Relaxed structures from a DFT study of interstitial O near the interface of amorphous HfO2 on amorphous In3GaZn2O8

They can include metastable forms and reference structures, such as a clean host or a free molecule. Learned potentials proposed many of the starting structures, and made any amorphous part.

A periodic cell (Ga10Hf40In30O161Zn20), relaxed in HSE06:
261
Lattice="11 0 0 0 11 0 0 0 26.6804" pbc="T T T"
O 4.333 5.785 0.325
In 1.715 9.242 0.271
O 5.038 0.033 0.533
O 3.475 8.29 0.717
Ga 0.826 4.079 0.759
O 10.503 5.396 0.925
In 9.631 1.829 0.955
Zn 5.063 1.888 1.113
O 0.408 7.781 1.118
O 7.026 5.31 1.433
Zn 6.897 7.395 1.424
O 7.424 9.677 1.478
O 8.851 7.358 1.571
In 9.606 9.402 1.797
In 1.897 0.944 1.929
O 0.597 2.59 1.915
O 0.693 10.214 1.899
O 1.936 5.068 1.972
In 4.848 9.524 1.959
In 3.655 6.53 2.105
Zn 7.21 0.419 2.31
O 3.554 2.155 2.438
Zn 5.932 4.136 2.448
In 8.892 5.276 2.357
Ga 0.728 6.462 2.408
O 9.23 0.418 2.485
O 6.44 2.29 2.52
O 9.169 3.215 2.775
O 5.372 7.631 2.76
O 3.104 10.412 2.922
Zn 3.018 3.822 3.273
O 2.113 7.366 3.267
O 4.598 5.043 3.445
O 5.757 10.71 3.553
O 10.486 5.984 3.661
In 1.518 9.258 3.696
Zn 4.196 0.846 3.851
O 10.242 9.105 3.887
Zn 7.763 2.447 3.977
In 10.997 3.349 4.005
O 7.887 5.633 4.245
O 0.645 1.282 4.316
In 9.923 0.122 4.527
In 5.75 6.587 4.664
In 9.216 7.396 4.671
O 1.841 3.993 4.759
O 7.991 0.683 4.947
O 7.258 8.105 4.872
In 6.609 9.943 5.326
O 3.449 1.312 5.512
O 9.794 3.679 5.641
O 7.058 3.1 5.689
O 3.811 6.908 5.675
O 1.821 9.298 5.745
Ga 8.082 4.659 5.856
In 2.588 5.26 6.22
In 1.508 1.105 6.259
O 4.716 9.707 6.325
O 6.307 5.52 6.352
O 10.626 0.015 6.534
Ga 3.326 8.469 6.516
O 9.881 7.91 6.554
Ga 4.238 0.403 6.92
Zn 5.498 3.598 6.878
In 7.606 1.427 6.957
Zn 0.294 9.157 6.981
O 7.416 10.363 7.207
O 5.548 1.573 7.401
O 3.824 4.262 7.495
O 8.803 5.297 7.458
O 1.008 5.497 7.484
In 10.563 3.958 7.665
O 2.716 0.273 7.916
O 0.834 2.234 7.922
Ga 9.138 7.029 7.944
O 9.066 2.302 8.07
Zn 6.352 6.052 8.171
O 2.799 8.101 8.247
In 10.287 0.566 8.571
O 7.527 7.546 8.74
O 6.324 4.08 8.81
O 0.462 9.752 8.868
Zn 1.462 6.707 8.977
In 7.019 9.652 9.089
O 10.401 7.007 9.289
Zn 5.412 1.319 9.418
Zn 2.119 1.919 9.361
In 4.294 4.46 9.542
In 2.599 9.774 9.529
O 5.006 10.386 9.573
O 7.281 1.252 9.724
In 8.011 3.354 9.747
O 9.023 10.033 9.737
O 10.025 4.225 9.79
O 5.256 6.413 9.826
O 3.973 2.45 9.887
O 2.648 5.644 10.249
Ga 10.489 8.789 10.261
O 10.412 1.187 10.522
O 2.304 0.436 10.743
O 1.31 8.019 10.714
Ga 9.791 5.893 10.778
In 6.993 7.043 10.983
In 3.762 7.171 11.129
In 8.508 0.576 11.249
O 1.637 2.953 11.188
O 7.999 5.259 11.162
O 6.63 9.059 11.156
O 9.153 7.652 11.323
O 3.559 9.136 11.533
Ga 5.149 10.12 11.536
In 10.599 3.019 11.579
Zn 0.746 0.374 11.849
O 8.504 2.699 11.767
In 3.55 1.91 11.923
O 4.03 4.056 12.112
In 2.021 4.773 12.108
O 10.791 9.677 12.087
O 5.413 0.876 12.217
O 10.863 5.221 12.168
O 5.393 6.739 12.538
In 1.31 8.311 12.786
Zn 8.039 4.205 12.902
O 8.05 10.693 13.024
In 9.11 8.79 13.079
O 10.819 1.511 13.159
O 2.588 6.586 13.171
Ga 4.964 5.089 13.27
O 2.612 1.003 13.567
O 5.196 9.853 13.662
O 6.385 4.092 13.795
O 10.687 7.482 13.86
O 1.226 3.93 13.956
Zn 5.864 8.046 13.966
O 7.722 7.733 14.089
Hf 6.353 0.412 14.207
Zn 3.37 10.364 14.335
O 9.185 4.601 14.417
Hf 10.966 5.574 14.374
Zn 9.782 0.736 14.701
Hf 1.187 2.029 14.685
O 2.227 8.766 14.652
O 4.315 5.299 15.008
O 5.205 1.928 15.09
Hf 3.133 6.997 15.344
O 8.071 0.439 15.392
O 0.49 10.959 15.395
Zn 8.283 6.706 15.559
O 10.437 2.446 15.664
O 4.892 7.975 15.66
Hf 5.82 3.894 15.768
O 1.482 5.918 15.824
O 2.459 2.382 16.231
O 5.843 10.767 16.169
O 10.004 5.947 16.255
O 3.118 10.718 16.294
O 7.482 2.802 16.383
Hf 9.247 3.867 16.438
O 6.957 5.438 16.385
Hf 1.368 9.744 16.677
Hf 4.34 1.216 16.843
O 7.639 7.922 17.053
Hf 5.816 8.937 17.191
Hf 7.786 0.916 17.317
O 4.672 3.39 17.342
O 2.499 7.838 17.271
O 10.799 8.29 17.361
O 0.132 4.118 17.603
Hf 0.642 6.417 17.644
O 9.476 10.692 17.674
Hf 2.008 3.317 17.912
O 8.631 4.66 18.222
O 5.944 1.27 18.328
O 9.241 2.082 18.253
Hf 7.079 6.024 18.347
Hf 9.044 8.811 18.323
O 5.305 7.4 18.422
O 4.516 9.919 18.549
O 7.209 10.019 18.455
O 1.294 10.682 18.474
O 3.359 1.898 18.675
O 2.18 5.187 18.71
O 0.894 2.136 19.126
Hf 10.485 0.568 19.24
O 5.979 4.811 19.33
Hf 5.237 2.998 19.447
Hf 10.047 3.686 19.44
Hf 3.619 8.152 19.382
O 10.683 5.893 19.507
O 8.34 7.203 19.496
O 1.515 7.729 19.748
O 10.072 9.46 19.957
Hf 5.895 10.705 20.022
Hf 2.5 0.684 20.087
O 6.821 2.437 20.521
Hf 1.53 5.793 20.634
O 4.503 1.045 20.712
O 9.841 1.958 20.71
O 8.714 4.515 20.739
O 3.635 6.579 20.656
O 2.736 9.716 20.738
O 5.114 9.046 20.912
O 7.798 10.57 20.93
O 0.641 0.188 21.008
O 0.491 4.007 21.03
Hf 9.298 6.361 21.134
O 4.304 3.7 21.154
Hf 0.718 9.077 21.188
O 2.301 1.94 21.713
O 0.106 6.999 21.878
Hf 7.475 3.499 22.001
O 6.842 10.96 21.994
Hf 0.326 2.161 22.08
O 8.031 7.625 22.103
Hf 4.393 5.507 22.231
O 6.411 5.226 22.389
O 2.257 5.654 22.53
Hf 3.917 9.157 22.597
Hf 4.15 2.165 22.658
Hf 8.205 9.522 22.693
O 1.979 8.571 22.823
O 10.211 9.405 22.811
O 4.176 0.059 23.127
O 8.861 5.376 23.078
O 6.173 2.416 23.293
O 8.877 2.626 23.278
O 4.81 7.387 23.274
O 4.02 4.07 23.635
O 0.6 0.69 23.725
O 0.413 3.26 23.818
Hf 7.271 6.581 23.81
Hf 1.353 6.879 23.825
O 7.322 8.627 24.297
O 8.628 10.907 24.276
O 3.211 1.851 24.573
Hf 9.707 4.228 24.56
Hf 7.53 1.704 24.666
Hf 10.524 10.259 24.699
O 3.764 9.215 24.844
O 6.135 0.194 24.945
O 10.94 5.921 24.912
O 5.763 5.811 25.007
O 2.816 6.322 25.04
O 0.598 8.517 25.242
Hf 4.126 0.133 25.269
Hf 1.166 1.92 25.261
O 8.035 3.502 25.491
O 8.429 6.22 25.49
Hf 3.846 4.346 25.605
Hf 4.497 7.404 25.591
Hf 7.306 9.906 26.088
O 10.851 0.588 26.198
O 10.59 3.135 26.211
O 9.312 9.157 26.234
O 2.156 3.528 26.282
Zn 6.758 4.683 26.312
O 5.26 3.201 26.416
Hf 10.03 7.114 26.369
O 2.376 0.297 26.505
O 7.949 0.972 26.631
O 6.046 8.316 26.563

A periodic cell (Ga10Hf40In30O161Zn20, charge -1, net moment 1 μB), relaxed in HSE06:
261
Lattice="11 0 0 0 11 0 0 0 26.6804" pbc="T T T"
O 4.409 5.806 0.334
In 1.748 9.248 0.263
O 5.042 0.063 0.555
O 3.521 8.308 0.719
Ga 0.841 4.095 0.756
In 9.654 1.845 0.934
O 10.534 5.42 0.965
Zn 5.055 1.906 1.129
O 0.458 7.79 1.131
O 7.073 5.348 1.416
Zn 6.936 7.435 1.406
O 7.432 9.697 1.443
O 8.89 7.393 1.585
In 9.615 9.436 1.788
In 1.909 0.955 1.916
O 0.613 2.606 1.921
O 0.703 10.227 1.895
O 1.971 5.084 1.963
In 4.865 9.545 1.967
In 3.679 6.554 2.094
Zn 7.214 0.443 2.256
Zn 5.934 4.158 2.354
In 8.914 5.294 2.368
Ga 0.752 6.464 2.417
O 9.234 0.444 2.479
O 3.557 2.165 2.456
O 6.461 2.311 2.502
O 5.404 7.65 2.75
O 9.182 3.232 2.783
O 3.111 10.421 2.927
Zn 3.035 3.848 3.268
O 2.139 7.374 3.276
O 4.629 5.053 3.417
O 5.769 10.736 3.549
O 10.508 6.002 3.68
In 1.52 9.264 3.683
Zn 4.194 0.853 3.862
O 10.246 9.125 3.887
Zn 7.76 2.456 3.966
In 0.005 3.357 4.009
O 0.645 1.294 4.329
O 7.902 5.648 4.252
In 9.922 0.139 4.524
In 5.763 6.583 4.649
In 9.223 7.414 4.664
O 1.85 4.013 4.75
O 7.992 0.693 4.947
O 7.262 8.112 4.873
In 6.609 9.951 5.316
O 3.444 1.311 5.524
O 9.797 3.681 5.646
O 7.055 3.104 5.685
O 3.817 6.906 5.671
O 1.816 9.302 5.736
Ga 8.084 4.66 5.855
In 2.583 5.268 6.225
In 1.502 1.094 6.268
O 6.302 5.52 6.348
O 4.712 9.707 6.317
O 10.617 0.012 6.535
Ga 3.321 8.467 6.503
O 9.874 7.909 6.556
Ga 4.233 0.396 6.929
Zn 5.493 3.597 6.872
In 7.596 1.427 6.95
Zn 0.291 9.154 6.977
O 7.405 10.363 7.203
O 5.541 1.572 7.406
O 3.82 4.261 7.491
O 8.791 5.293 7.461
O 0.998 5.491 7.486
In 10.552 3.952 7.673
O 2.707 0.259 7.919
O 0.823 2.227 7.926
Ga 9.113 7.029 7.938
O 9.052 2.294 8.07
Zn 6.33 6.042 8.171
O 2.777 8.093 8.227
In 10.266 0.557 8.574
O 7.501 7.543 8.731
O 6.31 4.069 8.808
O 0.444 9.745 8.865
Zn 1.444 6.701 8.98
In 7.001 9.649 9.087
O 10.369 6.998 9.288
Zn 5.401 1.311 9.428
Zn 2.094 1.903 9.373
In 4.278 4.44 9.543
In 2.586 9.754 9.528
O 5 10.38 9.567
O 7.269 1.238 9.734
O 9.002 10.023 9.732
In 7.995 3.338 9.751
O 10.003 4.209 9.791
O 5.237 6.396 9.832
O 3.953 2.433 9.893
O 2.628 5.62 10.238
Ga 10.46 8.778 10.252
O 10.389 1.178 10.524
O 2.28 0.414 10.747
O 1.285 8.004 10.694
Ga 9.758 5.878 10.772
In 6.966 7.033 10.988
O 1.608 2.925 11.18
O 7.969 5.242 11.164
In 3.74 7.135 11.15
O 6.622 9.055 11.161
In 8.492 0.56 11.265
O 9.115 7.634 11.324
O 3.548 9.11 11.488
Ga 5.131 10.1 11.544
In 10.572 3.001 11.604
O 8.478 2.686 11.769
Zn 0.72 0.353 11.854
In 3.523 1.887 11.934
O 4.01 4.038 12.109
In 1.995 4.741 12.099
O 10.751 9.657 12.064
O 5.387 0.861 12.218
O 10.839 5.208 12.15
O 5.382 6.726 12.553
In 1.268 8.284 12.76
Zn 8 4.186 12.912
O 8.036 10.691 13.05
O 2.565 6.552 13.125
In 9.077 8.771 13.083
O 10.767 1.469 13.161
Ga 4.932 5.074 13.279
O 2.572 0.978 13.569
O 5.154 9.832 13.65
O 6.348 4.068 13.804
O 10.652 7.456 13.837
O 1.165 3.873 13.92
Zn 5.825 8.028 14.006
O 7.692 7.757 14.14
Hf 6.305 0.394 14.226
O 9.178 4.527 14.406
Hf 10.923 5.539 14.352
Zn 3.32 10.343 14.368
O 2.212 8.742 14.569
Zn 9.723 0.694 14.718
Hf 1.128 1.984 14.695
O 4.279 5.293 15.007
O 5.171 1.917 15.095
Hf 3.062 6.996 15.324
O 8.008 0.435 15.429
O 0.424 10.909 15.395
O 10.392 2.404 15.686
Zn 8.277 6.807 15.659
O 4.83 7.964 15.686
Hf 5.784 3.898 15.782
O 1.44 5.851 15.774
O 2.421 2.366 16.211
O 9.97 5.953 16.223
O 5.758 10.728 16.153
O 3.024 10.695 16.326
O 7.441 2.809 16.406
Hf 9.214 3.86 16.444
O 6.933 5.453 16.364
Hf 4.269 1.198 16.83
Hf 1.254 9.721 16.755
O 2.303 7.817 17.148
O 7.623 7.994 17.132
Hf 5.767 8.934 17.213
O 4.606 3.392 17.341
Hf 7.751 0.925 17.351
O 10.695 8.289 17.45
O 0.107 4.127 17.578
Hf 0.599 6.435 17.601
O 9.436 10.69 17.743
Hf 1.978 3.324 17.894
O 8.628 4.693 18.215
O 5.875 1.269 18.29
O 9.193 2.127 18.265
Hf 7.018 5.997 18.352
O 5.26 7.351 18.402
O 7.127 10.066 18.534
O 1.168 10.665 18.531
Hf 8.956 8.836 18.56
O 4.459 9.872 18.558
O 3.295 1.869 18.663
O 2.193 5.166 18.69
O 0.846 2.177 19.145
Hf 10.373 0.664 19.278
O 5.973 4.75 19.348
Hf 5.185 2.966 19.436
Hf 10.059 3.773 19.454
O 10.754 5.9 19.501
O 8.178 7.142 19.51
Hf 3.729 8.137 19.533
O 1.702 7.717 19.857
Hf 2.421 0.69 20.104
Hf 5.852 10.742 20.063
O 10.214 8.447 20.187
O 9.063 10.161 20.336
O 6.822 2.376 20.439
O 4.46 1.07 20.704
O 9.777 2.072 20.744
Hf 1.627 5.767 20.652
O 3.755 6.461 20.675
O 8.756 4.628 20.758
O 2.752 9.798 20.844
O 5.072 8.984 20.911
O 0.541 0.157 20.989
O 0.533 4.013 21.045
Hf 9.391 6.522 21.106
O 4.336 3.679 21.191
Hf 0.81 9.037 21.308
O 2.272 1.916 21.74
O 6.918 10.723 21.704
Hf 7.519 3.475 21.882
O 0.262 6.9 21.981
O 8.028 7.698 22.047
Hf 0.296 2.208 22.1
Hf 4.488 5.485 22.287
O 6.508 5.203 22.398
Hf 8.29 9.627 22.506
O 2.366 5.599 22.561
Hf 4.165 2.16 22.666
Hf 3.981 9.183 22.658
O 10.336 9.391 22.837
O 2.085 8.522 22.889
O 8.999 5.546 23.093
O 4.213 0.086 23.155
O 6.231 2.374 23.212
O 8.923 2.71 23.232
O 4.896 7.41 23.296
O 0.617 0.719 23.727
O 4.118 4.033 23.681
O 0.442 3.3 23.827
Hf 7.358 6.657 23.773
Hf 1.403 6.816 23.825
O 7.47 8.705 24.231
O 8.688 10.983 24.167
Hf 9.721 4.294 24.538
Hf 7.575 1.73 24.616
O 3.229 1.859 24.598
Hf 10.543 10.268 24.685
O 3.829 9.234 24.87
O 6.171 0.232 24.957
O 5.839 5.842 24.985
O 0.025 5.906 24.996
O 2.897 6.287 25.048
Hf 4.162 0.158 25.293
Hf 1.181 1.943 25.258
O 0.632 8.515 25.251
O 8.06 3.524 25.456
O 8.485 6.246 25.5
Hf 3.874 4.357 25.629
Hf 4.561 7.402 25.58
Hf 7.361 9.912 26.021
O 10.883 0.614 26.197
O 10.608 3.172 26.212
O 9.361 9.196 26.233
O 2.187 3.533 26.302
Zn 6.82 4.736 26.282
Hf 10.084 7.138 26.378
O 2.401 0.298 26.517
O 5.296 3.249 26.478
O 6.125 8.32 26.499
O 8.004 0.98 26.586

A periodic cell (Ga10Hf40In30O161Zn20, charge -1, net moment 1 μB), relaxed in HSE06:
261
Lattice="11 0 0 0 11 0 0 0 26.6804" pbc="T T T"
O 4.355 5.798 0.32
In 1.728 9.26 0.266
O 5.056 0.058 0.549
O 3.479 8.3 0.718
Ga 0.837 4.095 0.768
O 10.521 5.416 0.933
In 9.644 1.84 0.956
Zn 5.074 1.913 1.124
O 0.421 7.797 1.125
O 7.037 5.323 1.436
Zn 6.907 7.405 1.434
O 7.444 9.69 1.492
O 8.86 7.367 1.573
In 9.618 9.416 1.797
In 1.911 0.957 1.927
O 0.614 2.607 1.927
O 0.702 10.229 1.898
O 1.95 5.084 1.977
In 4.859 9.53 1.95
In 3.664 6.543 2.095
Zn 7.22 0.438 2.304
O 3.565 2.167 2.448
In 8.905 5.285 2.354
Ga 0.738 6.474 2.413
O 9.244 0.433 2.491
O 6.451 2.307 2.531
Zn 5.952 4.152 2.463
O 9.181 3.225 2.77
O 5.378 7.64 2.766
O 3.114 10.421 2.918
Zn 3.027 3.836 3.274
O 2.125 7.378 3.268
O 4.606 5.054 3.443
O 5.764 10.718 3.549
O 10.494 5.993 3.665
In 1.525 9.27 3.686
Zn 4.202 0.85 3.857
O 10.247 9.108 3.883
Zn 7.784 2.453 3.98
In 0.009 3.344 4.009
O 7.889 5.629 4.24
O 0.655 1.277 4.321
In 9.928 0.123 4.53
In 5.748 6.589 4.667
In 9.218 7.398 4.665
O 1.848 4.001 4.756
O 7.994 0.683 4.942
O 7.262 8.102 4.865
In 6.61 9.941 5.318
O 3.454 1.304 5.52
O 9.788 3.662 5.633
O 7.053 3.096 5.686
O 3.808 6.903 5.669
O 1.82 9.307 5.735
Ga 8.077 4.655 5.852
In 2.591 5.255 6.23
In 1.511 1.079 6.266
O 4.717 9.698 6.313
O 6.306 5.519 6.351
O 10.62 0.003 6.532
O 9.88 7.902 6.548
Ga 3.322 8.466 6.503
Ga 4.241 0.389 6.928
Zn 5.498 3.584 6.882
In 7.602 1.415 6.952
Zn 0.296 9.145 6.977
O 7.415 10.351 7.199
O 5.55 1.56 7.406
O 8.805 5.288 7.446
O 3.829 4.255 7.496
O 0.998 5.481 7.477
In 10.556 3.939 7.665
O 2.716 0.246 7.914
O 0.831 2.217 7.915
Ga 9.125 7.021 7.934
O 9.06 2.285 8.061
Zn 6.342 6.035 8.178
O 2.783 8.086 8.221
In 10.271 0.547 8.573
O 7.516 7.536 8.726
O 6.325 4.057 8.804
O 0.453 9.739 8.857
Zn 1.455 6.689 8.974
In 7.015 9.638 9.087
O 10.385 6.987 9.277
Zn 5.419 1.294 9.433
Zn 2.103 1.896 9.366
In 2.599 9.742 9.53
In 4.297 4.43 9.552
O 5.018 10.365 9.567
O 7.288 1.225 9.732
O 9.015 10.016 9.729
In 8.007 3.325 9.753
O 10.01 4.198 9.781
O 5.256 6.389 9.831
O 3.967 2.418 9.877
O 2.643 5.613 10.224
Ga 10.474 8.769 10.244
O 10.394 1.172 10.518
O 2.291 0.406 10.737
O 1.306 8.002 10.675
Ga 9.768 5.866 10.762
In 6.983 7.028 11.001
In 3.755 7.127 11.144
O 1.623 2.918 11.162
O 7.979 5.232 11.156
O 6.65 9.054 11.165
In 8.502 0.548 11.277
O 9.136 7.623 11.311
O 3.569 9.104 11.484
In 10.588 2.991 11.603
Ga 5.156 10.095 11.557
Zn 0.732 0.346 11.843
O 8.49 2.676 11.77
In 3.548 1.877 11.918
O 10.771 9.646 12.048
O 4.038 4.032 12.081
In 2.015 4.731 12.083
O 10.852 5.194 12.136
O 5.414 0.863 12.215
O 5.393 6.71 12.543
In 1.294 8.281 12.741
Zn 7.999 4.174 12.905
O 10.786 1.458 13.149
O 2.587 6.545 13.098
In 9.105 8.76 13.075
O 8.085 10.688 13.081
Ga 4.945 5.059 13.274
O 2.607 0.978 13.555
O 5.191 9.826 13.628
O 6.357 4.059 13.821
O 10.681 7.447 13.818
O 1.194 3.869 13.899
Zn 5.849 8.024 13.983
O 7.708 7.698 14.067
Hf 6.333 0.396 14.266
Hf 10.943 5.528 14.328
Zn 3.359 10.34 14.339
O 9.164 4.563 14.395
O 2.246 8.745 14.537
Zn 9.716 0.694 14.729
Hf 1.153 1.97 14.679
O 4.278 5.275 14.993
O 5.193 1.915 15.132
Hf 3.09 7.005 15.301
O 0.448 10.928 15.374
O 8.004 0.452 15.48
O 10.415 2.438 15.62
Zn 8.262 6.694 15.561
O 1.47 5.855 15.741
O 4.864 7.931 15.662
Hf 5.773 3.896 15.8
O 5.712 10.691 16.117
O 2.42 2.339 16.227
O 9.998 5.94 16.199
O 3.037 10.691 16.292
O 7.458 2.844 16.444
Hf 9.256 3.856 16.441
O 6.904 5.455 16.385
Hf 1.284 9.756 16.747
Hf 4.288 1.161 16.85
O 7.632 7.905 17.048
O 2.348 7.829 17.131
Hf 5.781 8.925 17.195
Hf 7.831 1.018 17.447
O 4.568 3.418 17.35
O 10.75 8.271 17.36
O 0.169 4.165 17.56
Hf 0.645 6.412 17.556
O 9.517 10.694 17.64
Hf 2.032 3.329 17.896
O 9.362 2.226 18.136
O 8.668 4.737 18.201
O 5.917 1.301 18.291
Hf 7.083 6.04 18.34
Hf 9.028 8.827 18.327
O 5.28 7.407 18.441
O 7.168 9.914 18.468
O 4.502 9.957 18.526
O 1.236 10.694 18.525
O 3.341 1.88 18.674
O 2.188 5.211 18.692
O 0.886 2.195 19.157
Hf 10.355 0.618 19.299
O 5.986 4.796 19.297
Hf 5.194 3.013 19.437
Hf 10.107 3.781 19.418
O 10.726 5.963 19.484
O 8.326 7.223 19.506
Hf 3.723 8.249 19.506
O 8.138 0.52 19.609
O 1.607 7.817 19.808
O 10.033 9.431 20.009
Hf 2.451 0.73 20.098
Hf 6.032 10.842 20.051
O 6.781 2.447 20.529
Hf 1.582 5.865 20.604
O 4.511 1.075 20.717
O 9.803 2.117 20.726
O 8.713 4.584 20.704
O 3.684 6.566 20.658
O 2.714 9.828 20.826
O 5.06 9.065 20.895
O 0.561 0.265 21.023
O 0.507 4.09 21.044
O 4.288 3.728 21.149
Hf 9.326 6.413 21.116
Hf 0.712 9.136 21.211
O 2.296 1.973 21.738
O 6.982 10.624 21.778
O 0.134 7.043 21.884
Hf 7.538 3.502 21.969
Hf 0.322 2.248 22.076
O 8.047 7.629 22.123
Hf 4.418 5.528 22.238
O 6.439 5.208 22.395
O 2.286 5.684 22.523
Hf 4.168 2.188 22.647
Hf 3.934 9.217 22.616
Hf 8.181 9.528 22.752
O 10.232 9.452 22.821
O 2.003 8.602 22.852
O 8.896 5.379 23.069
O 4.186 0.109 23.154
O 6.213 2.408 23.266
O 8.91 2.641 23.298
O 4.825 7.415 23.282
O 4.051 4.084 23.639
O 0.606 0.731 23.733
O 0.434 3.308 23.834
Hf 7.304 6.569 23.802
Hf 1.373 6.9 23.805
O 7.335 8.617 24.344
O 8.631 10.926 24.31
O 3.224 1.892 24.593
Hf 9.716 4.265 24.579
Hf 7.542 1.727 24.67
Hf 10.542 10.288 24.693
O 10.967 5.951 24.922
O 3.795 9.251 24.864
O 6.152 0.214 24.961
O 5.789 5.832 25.008
O 2.837 6.342 25.038
Hf 4.144 0.173 25.282
Hf 1.177 1.948 25.26
O 0.608 8.544 25.252
O 8.041 3.519 25.501
O 8.467 6.206 25.487
Hf 3.852 4.36 25.602
Hf 4.519 7.423 25.576
Hf 7.318 9.927 26.106
O 10.867 0.614 26.208
O 10.601 3.158 26.224
O 9.326 9.174 26.245
O 2.166 3.554 26.294
Zn 6.758 4.694 26.318
O 5.268 3.214 26.417
Hf 10.053 7.139 26.369
O 2.391 0.318 26.515
O 6.042 8.345 26.596
O 7.951 0.992 26.654
